Relaxed crystal structures

Cd3SbI3 (Pm), relaxed in r2SCAN+rVV10:
{"group": "Pm", "cell": {"a": 7.53, "b": 4.736, "c": 7.813, "beta": 88.49}, "sites": [["Cd", "1a", 0, 0, 0], ["Cd", "1a", 0.5075, 0, 0.7505], ["Cd", "1b", 0.0536, 0.5, 0.5483], ["Sb", "1a", 0.1548, 0, 0.6832], ["I", "1a", 0.6358, 0, 0.0869], ["I", "1b", 0.1421, 0.5, 0.1817], ["I", "1b", 0.6583, 0.5, 0.5657]]}

Cs2AgSbI6 (Fm-3m), relaxed in r2SCAN+rVV10:
{"group": "Fm-3m", "cell": {"a": 11.905}, "sites": [["Cs", "8c", 0.25, 0.25, 0.25], ["Ag", "4b", 0.5, 0.5, 0.5], ["Sb", "4a", 0, 0, 0], ["I", "24e", 0.2519, 0, 0]]}

Cs2AgSbI6 (I4/m), relaxed in r2SCAN+rVV10:
{"group": "I4/m", "cell": {"a": 8.307, "c": 12.154}, "sites": [["Cs", "4d", 0, 0.5, 0.25], ["Ag", "2a", 0, 0, 0], ["Sb", "2b", 0, 0, 0.5], ["I", "4e", 0, 0, 0.2513], ["I", "8h", 0.2074, 0.2864, 0]]}

Cs2AgSbI6 (R-3), relaxed in r2SCAN+rVV10:
{"group": "R-3", "cell": {"a": 8.446, "c": 20.42}, "sites": [["Cs", "6c", 0, 0, 0.2506], ["Ag", "3b", 0, 0, 0.5], ["Sb", "3a", 0, 0, 0], ["I", "18f", 0.1992, 0.3351, 0.0843]]}

Ca3SbI3 (Pm-3m), relaxed in r2SCAN+rVV10:
{"group": "Pm-3m", "cell": {"a": 6.325}, "sites": [["Sb", "1a", 0, 0, 0], ["Ca", "3d", 0.5, 0, 0], ["I", "3c", 0, 0.5, 0.5]]}

Mg3SbI3 (Pm-3m), relaxed in r2SCAN+rVV10:
{"group": "Pm-3m", "cell": {"a": 5.94}, "sites": [["Sb", "1a", 0, 0, 0], ["Mg", "3d", 0.5, 0, 0], ["I", "3c", 0, 0.5, 0.5]]}

Ba3SbI3 (Pm-3m), relaxed in r2SCAN+rVV10:
{"group": "Pm-3m", "cell": {"a": 6.978}, "sites": [["Sb", "1a", 0, 0, 0], ["Ba", "3d", 0.5, 0, 0], ["I", "3c", 0, 0.5, 0.5]]}

Rb2AgSbI6 (R-3), relaxed in r2SCAN+rVV10:
{"group": "R-3", "cell": {"a": 8.437, "c": 19.829}, "sites": [["Rb", "6c", 0, 0, 0.2547], ["Ag", "3b", 0, 0, 0.5], ["Sb", "3a", 0, 0, 0], ["I", "18f", 0.2331, 0.333, 0.0852]]}

AgSbI4 (P2/m), relaxed in r2SCAN+rVV10:
{"group": "P2/m", "cell": {"a": 7.485, "b": 4.273, "c": 7.36, "beta": 110.24}, "sites": [["Ag", "1a", 0, 0, 0], ["Sb", "1e", 0.5, 0.5, 0], ["I", "2m", 0.2551, 0, 0.7314], ["I", "2n", 0.752, 0.5, 0.7574]]}
